Relaxed surfaces of KBa7Sb3Te3 (R3)

Miller indices refer to the conventional cell with roughly a = 14.9 Å, c = 9.1 Å. A slab's termination, or an adsorbate's site, needn't be the most stable one. Unless it was free, the lattice is the bulk crystal's, which may come from another functional.

A (01-12) slab (21 Ba, 3 K, 9 Sb and 9 Te atoms), relaxed in r2SCAN+rVV10 with the first 16 atoms held:
42
Lattice="9.0144 0 0 0 14.7049 0 0 0 28.5744" pbc="T T F"
Ba 2.026 9.963 12.113
Ba 6.392 12.18 12.181
Ba 0.249 3.653 12.747
Ba 4.765 3.522 12.761
Te 2.34 6.425 13.236
Sb 6.94 0.913 13.306
Ba 0.646 13.707 14.231
Ba 5.004 8.441 14.267
Te 8.32 10.14 14.319
Sb 3.804 11.869 14.426
Te 6.807 5.492 14.859
Sb 2.314 1.922 14.957
Ba 4.976 0 15.977
K 0.517 7.352 16.111
Ba 8.061 2.611 16.394
Ba 3.412 4.828 16.461
Ba 0.138 5.144 8.113
Ba 3.225 11.067 8.643
Ba 7.698 10.688 8.667
Te 5.623 13.428 8.83
Sb 1.092 8.299 8.92
Te 2.112 3.082 9.928
Ba 7.861 1.07 9.98
Ba 3.779 6.301 9.961
Sb 6.783 4.487 10.206
Te 0.744 12.744 10.541
Sb 5.304 9.276 10.707
K 3.467 0.131 11.335
Ba 8.011 7.347 11.691
Ba 6.395 11.117 16.956
Ba 1.804 11.035 17.354
Te 8.52 13.884 17.486
Sb 3.972 8.238 17.797
Ba 2.218 1.28 18.504
Te 5.296 2.801 18.468
Ba 6.741 6.083 18.464
Sb 0.756 4.414 18.707
Sb 8.275 9.213 19.246
Te 4.159 12.919 19.157
K 6.72 0.269 20.121
Ba 1.718 7.161 20.127
Ba 5.275 9.962 20.398

A (01-12) slab (21 Ba, 3 K, 9 Sb and 9 Te atoms), relaxed in r2SCAN+rVV10 with the first 16 atoms held:
42
Lattice="9.0144 0 0 0 14.7049 0 0 0 28.3592" pbc="T T F"
K 6.476 7.352 11.898
Ba 5.005 2.611 12.181
Ba 0.357 4.828 12.248
Ba 7.744 10.874 12.829
Ba 3.229 11.005 12.815
Te 5.319 13.777 13.303
Sb 0.905 8.266 13.374
Ba 7.984 1.089 14.335
Ba 3.626 6.355 14.298
Te 2.285 2.788 14.386
Sb 6.783 4.517 14.493
Te 0.772 12.845 14.926
Sb 5.294 9.275 15.025
Ba 7.956 7.352 16.045
K 3.496 0 16.179
Ba 2.026 9.963 16.461
Ba 3.029 12.611 7.999
Ba 7.669 9.586 8.108
Ba 6.199 3.719 8.635
Ba 1.675 3.4 8.652
Te 8.539 6.341 8.789
Sb 4.004 0.976 8.973
Te 5.046 10.455 9.887
Sb 0.587 11.64 9.969
Ba 6.684 13.791 10.073
Ba 2.068 8.315 10.179
Te 3.794 5.383 10.506
Sb 8.326 1.983 10.601
Ba 1.94 0.025 11.861
Ba 6.353 12.186 16.554
Ba 0.213 3.602 17.521
Ba 4.802 3.685 17.453
Te 2.397 6.544 17.475
Sb 6.969 0.808 17.558
Te 8.266 10.174 18.482
Ba 5.148 8.636 18.662
Sb 3.72 11.826 18.726
Ba 0.701 13.523 18.703
Te 6.965 5.766 19.052
Sb 2.485 1.701 19.155
K 0.559 7.537 20.196
Ba 5.004 14.571 20.152

A (02-21) slab (14 Ba, 2 K, 6 Sb and 6 Te atoms), relaxed in r2SCAN+rVV10 with the first 11 atoms held:
28
Lattice="10.4308 0 0 -0.0657 10.4306 0 0 0 26.1304" pbc="T T F"
Ba 1.9 1.793 11.57
Ba 3.369 8.553 11.604
Te -0.017 9.075 12.304
Sb 5.221 1.179 12.428
Ba 8.535 1.884 13.015
Ba 7.049 8.509 13.115
Sb 7.931 5.194 13.723
Ba 4.61 4.378 14.096
Ba 0.801 6.01 14.315
Te 1.356 2.583 14.943
Sb 4.004 7.674 14.916
Ba 1.43 3.317 7.976
Sb 2.656 0.33 8.55
Ba 9.848 9.801 9.014
Ba 5.933 0.642 9.172
Sb 8.973 2.586 9.53
Te 6.843 7.867 9.67
K 5.859 4.5 10.389
Ba 9.433 5.82 10.742
Te 2.441 5.17 10.876
Ba 4.546 0.689 15.722
K 0.602 9.551 15.902
Te 7.784 10.42 15.975
Ba 8.9 3.304 16.846
Ba 7.14 7.015 16.756
Te 5.504 3.794 17.376
Sb 10.282 6.351 17.566
Ba 3.034 6.037 17.899

A (3-1-21) slab (21 Ba, 3 K, 9 Sb and 9 Te atoms), relaxed in r2SCAN+rVV10 with the first 17 atoms held:
42
Lattice="9.0144 0 0 -0.076 14.7976 0 0 0 28.3108" pbc="T T F"
K 0.441 6.235 11.874
Ba 4.928 8.376 11.903
Ba 6.605 3.656 12.201
Ba 1.95 11.001 12.154
Sb 3.884 5.408 13.4
Te 8.244 9.175 13.403
Te 5.319 0.839 13.894
Ba 1.921 2.636 13.935
Te 0.696 13.765 13.892
Ba 6.316 12.045 14.111
Sb 3.728 9.942 14.957
Sb 8.273 4.476 15.096
Ba 1.709 7.177 15.393
Ba 6.208 7.254 15.5
K 3.42 13.603 16.128
Ba 7.984 0.946 16.157
Ba 5.005 3.572 16.408
Ba 7.995 3.729 8.219
Ba 3.428 10.931 8.192
Te 5.421 2.008 9.232
Sb 0.874 12.613 9.208
Te 6.677 6.431 9.651
Te 2.205 8.184 9.71
Ba 8.036 9.832 9.706
Ba 3.477 4.837 9.906
Sb 0.815 2.735 10.724
Sb 5.282 11.781 10.819
Ba 3.104 14.761 10.826
Ba 7.665 14.543 10.852
Ba 0.588 11.068 16.47
Te 2.303 1.623 17.628
Sb 6.882 12.858 17.638
Ba 5.074 10.089 18.126
Ba 0.481 4.464 18.246
Te 3.558 6.597 18.322
Te 8.126 7.969 18.288
Sb 7.011 2.412 19.319
Sb 2.45 11.882 19.463
Ba 4.664 14.69 19.473
Ba 0.121 14.444 19.654
Ba 1.639 8.792 20.171
K 6.068 5.543 20.254

A (4-3-11) slab (28 Ba, 4 K, 12 Sb and 12 Te atoms), relaxed in r2SCAN+rVV10 with the first 24 atoms held:
56
Lattice="10.4308 0 0 5.0841 16.5232 0 0 0 28.0056" pbc="T T F"
Te 6.44 7.485 11.441
K 11.061 12.296 11.754
Te 7.66 12.014 12.65
Sb 5.024 16.042 12.595
Ba 3.303 5.941 12.728
Ba 7.05 0.528 12.901
Ba 9.695 8.865 12.868
Sb 3.938 2.523 12.961
Ba 4.229 12.718 13.078
Ba 6.984 4.496 13.173
Te 10.348 5.446 13.447
Sb 13.016 9.48 13.521
Ba 8.338 15.712 13.451
Ba 5.885 9.183 14.484
Te 11.59 14.111 14.733
K 11.127 2.398 15.046
Te 7.726 2.116 15.942
Sb 5.09 6.144 15.888
Ba 8.453 12.567 16.02
Ba 12.2 7.153 16.193
Ba 14.844 15.491 16.16
Sb 9.088 9.149 16.254
Ba 4.294 2.821 16.37
Ba 12.133 11.122 16.465
Ba 11.516 12.472 8.068
Te 1.476 0.765 8.343
K 5.82 5.585 8.613
Sb 10.2 9.646 9.295
Ba 13.884 16.249 9.324
Te 2.56 5.41 9.421
Sb 4.118 12.391 9.447
Ba 4.454 2.04 9.614
Ba 6.98 10.363 9.797
Ba 9.691 6.123 9.897
Ba 6.955 14.47 10.003
Sb 7.806 3.034 10.084
Ba 3.008 9.035 10.136
Te 10.485 15.191 10.054
Ba 11.181 2.602 11.153
Ba 8.388 5.781 16.758
Te 5.07 12.089 16.778
Sb 7.761 16.065 16.767
Te 11.562 4.25 17.982
Ba 11.036 15.81 18.075
K 6.033 8.982 18.28
Te 13.144 8.973 19.137
Sb 10.069 12.584 19.152
Ba 6.852 13.859 19.277
Ba 1.723 1.366 19.485
Ba 8.22 2.908 19.53
Ba 4.366 5.687 19.452
Sb 14.402 15.78 19.64
Ba 9.774 9.015 19.654
Te 4.948 2.202 19.789
Sb 7.637 6.301 19.973
Ba 13.246 12.48 20.052

A (10-10) slab (21 Ba, 3 K, 9 Sb and 9 Te atoms), relaxed in r2SCAN+rVV10 with the first 18 atoms held:
42
Lattice="9.0901 0 0 0 14.7049 0 0 0 28.4102" pbc="T T F"
Ba 4.113 13.616 11.868
Ba 8.674 0.997 12.02
Ba 2.614 3.831 12.148
Ba 7.143 11.052 12.145
Sb 0.829 12.783 13.347
Te 5.276 1.86 13.366
Te 8.306 8.28 13.95
Ba 2.614 9.877 13.875
Ba 7.143 4.741 14.031
Sb 3.859 6.439 14.013
Sb 0.829 2.836 14.929
Te 5.276 11.917 14.973
Ba 2.684 0 15.511
K 7.371 0 15.511
Ba 1.083 6.263 16.112
Ba 5.644 8.35 16.265
Ba 4.113 3.7 16.39
Ba 8.674 11.183 16.393
Ba 1.131 3.584 8.186
Ba 5.653 11.252 8.173
Sb 3.729 5.18 9.111
Te 8.121 9.381 9.211
Ba 5.531 2.376 9.606
Ba 0.955 12.2 9.723
Te 2.302 0.885 9.786
Sb 6.917 13.848 9.79
K 1.44 7.485 10.624
Sb 3.814 10.323 10.742
Te 8.259 4.385 10.789
Ba 5.724 7.285 10.824
Sb 6.872 5.526 17.682
Te 2.184 9.131 17.653
Ba 8.563 2.654 18.057
Ba 4.008 11.932 18.183
Te 5.589 0.571 18.442
Sb 1.107 14.045 18.523
Te 2.063 4.619 19.349
Sb 6.697 10.144 19.307
Ba 8.829 7.515 19.566
K 4.426 7.191 19.695
Ba 2.989 1.51 20.175
Ba 7.608 13.148 20.289

A (11-20) slab (28 Ba, 4 K, 12 Sb and 12 Te atoms), relaxed in r2SCAN+rVV10 with the first 26 atoms held:
56
Lattice="9.0901 0 0 3.03 16.9798 0 0 0 30.5049" pbc="T T F"
Ba 10.173 7.889 12.303
Ba 7.143 16.378 12.303
Sb 6.889 1.498 12.479
Sb 3.859 9.988 12.479
K 4.341 4.245 13.392
Ba 8.744 4.245 13.392
Ba 5.714 12.735 13.392
K 10.401 12.735 13.392
Te 2.246 1.561 14.32
Te 8.306 10.051 14.32
Ba 5.644 7.736 14.39
Ba 11.704 16.226 14.39
Te 2.246 6.39 15.252
Te 8.306 14.88 15.252
Ba 5.644 1.636 15.917
Ba 2.614 10.126 15.917
Sb 6.889 4.828 16.228
Sb 3.859 13.317 16.228
Ba 1.083 3.366 17.092
Ba 7.143 11.856 17.092
Ba 8.674 7.608 17.223
Ba 5.644 16.098 17.223
Te 8.306 0.538 17.957
Te 5.276 9.028 17.957
Ba 4.113 5.725 18.134
Ba 10.173 14.215 18.134
Te 8.205 2.455 8.083
Ba 8.929 5.757 8.641
Ba 5.838 14.533 8.7
Sb 3.9 0.482 9.017
Sb 10.04 8.983 8.951
Ba 10.106 16.458 9.552
Ba 3.959 7.609 9.805
Ba 5.508 3.298 9.901
Ba 2.271 11.862 10.007
Ba 1.117 1.572 10.636
Te 8.256 13.283 10.706
Te 2.283 4.868 10.817
Ba 7.286 9.922 10.811
Sb 6.86 6.435 11.34
Sb 3.752 14.82 11.323
Sb 3.889 2.106 18.987
Sb 9.904 10.604 18.95
Ba 4.116 12.248 19.553
Sb 9.941 5.848 19.706
Sb 6.95 14.218 19.789
Ba 7.099 3.829 19.903
Ba 2.762 8.338 20.631
Ba 6.189 0.02 20.807
K 7.442 8.129 20.764
K 4.503 16.71 20.905
Te 11.32 14.263 21.484
Te 4.984 6.031 21.573
Ba 8.785 12.297 21.633
Ba 2.393 3.686 21.705
Te 8.515 2.039 22.322

A (3-2-12) slab (28 Ba, 4 K, 12 Sb and 12 Te atoms), relaxed in r2SCAN+rVV10 with the first 23 atoms held:
56
Lattice="10.4308 0 0 5.1497 16.4613 0 0 0 28.0539" pbc="T T F"
Sb 4.069 0.679 11.55
Ba 6.017 15.371 11.507
Ba 13.751 11.045 11.582
K 11.258 2.763 11.685
Ba 9.826 13.753 11.816
Te 5.264 7.747 11.934
Te 7.857 3.657 11.971
Ba 12.33 7.468 12.882
Te 6.572 12.319 13.189
Ba 7.181 0.608 13.545
Sb 2.782 4.516 14.509
Sb 10.503 0.298 14.552
Ba 9.641 10.657 14.573
Ba 13.866 13.599 14.74
Ba 6.082 5.478 14.811
Ba 3.386 1.152 14.886
Sb 9.285 7.247 14.854
K 6.043 9.331 14.99
Ba 9.892 3.86 15.121
Te 10.479 14.315 15.238
Te 13.072 10.225 15.276
Ba 7.115 14.036 16.187
Te 6.637 2.426 16.494
Sb 5.478 3.495 7.969
Ba 8.809 4.418 8.149
Sb 8.127 7.733 8.064
Ba 4.627 13.876 8.077
Ba 3.171 0.93 8.227
Ba 4.889 7.094 8.261
Sb 3.818 10.579 8.257
Ba 11.315 8.598 8.406
K 11.181 12.474 8.499
Te 10.283 1.002 8.624
Te 7.942 13.845 8.791
Ba 7.068 1.034 9.683
Ba 7.131 10.525 9.783
Te 11.853 5.668 9.967
Ba 4.462 4.167 11.141
Sb 13.148 14.416 11.188
Sb 10.402 10.207 11.326
Ba 8.623 7.049 11.405
Ba 12.359 7.164 16.857
Ba 9.887 0.76 17.798
Ba 3.363 3.678 17.851
Sb 7.801 11.299 18.043
Ba 11.255 11.964 18.005
Sb 5.366 6.677 18.076
Ba 8.687 8.024 18.235
K 11.201 15.907 18.159
Sb 14.254 13.871 18.366
Te 10.48 4.381 18.547
Ba 4.455 10.164 18.48
Te 2.767 0.19 18.581
Ba 7.265 4.258 19.214
Te 11.765 9.1 19.559
Ba 6.683 13.77 20.044

A (21-31) slab (21 Ba, 3 K, 9 Sb and 9 Te atoms), relaxed in r2SCAN+rVV10 with the first 18 atoms held:
42
Lattice="9.0144 0 0 0.076 14.7976 0 0 0 28.2571" pbc="T T F"
Ba 6.681 10.151 11.847
Ba 1.997 12.162 11.85
Ba 7.984 0.136 12.182
Ba 3.412 7.612 12.154
Te 5.395 13.036 13.419
Sb 0.824 9.406 13.539
Sb 2.314 4.864 13.928
K 3.496 1.195 14.043
Sb 6.94 2.93 13.984
Ba 8.061 6.452 14.044
Te 5.34 8.454 14.987
Te 0.848 13.982 15.035
Ba 3.305 11.235 15.582
Ba 7.82 11.182 15.703
Ba 0.646 2.783 16.101
Ba 4.976 4.794 16.103
Ba 6.392 0.244 16.408
Ba 2.025 7.566 16.435
Ba 0.418 0.062 8.194
Ba 5.01 7.625 8.258
Sb 6.933 1.813 9.316
Te 2.537 5.755 9.274
K 0.696 8.851 9.431
Ba 5.206 13.635 9.561
Sb 3.929 10.317 9.773
Sb 8.323 12.231 9.776
Te 2.344 0.874 10.836
Te 6.853 6.669 10.872
Ba 0.233 3.884 10.97
Ba 4.736 3.654 11.121
Te 8.43 5.535 17.804
Sb 3.864 2.133 17.939
Ba 2.297 13.991 18.246
K 6.853 8.491 18.29
Sb 5.291 12.065 18.292
Sb 0.858 10.634 18.434
Te 8.56 1.169 19.421
Te 4.085 6.514 19.415
Ba 6.245 3.696 19.672
Ba 1.78 3.994 19.727
Ba 3.504 9.851 20.122
Ba 7.825 12.661 20.2
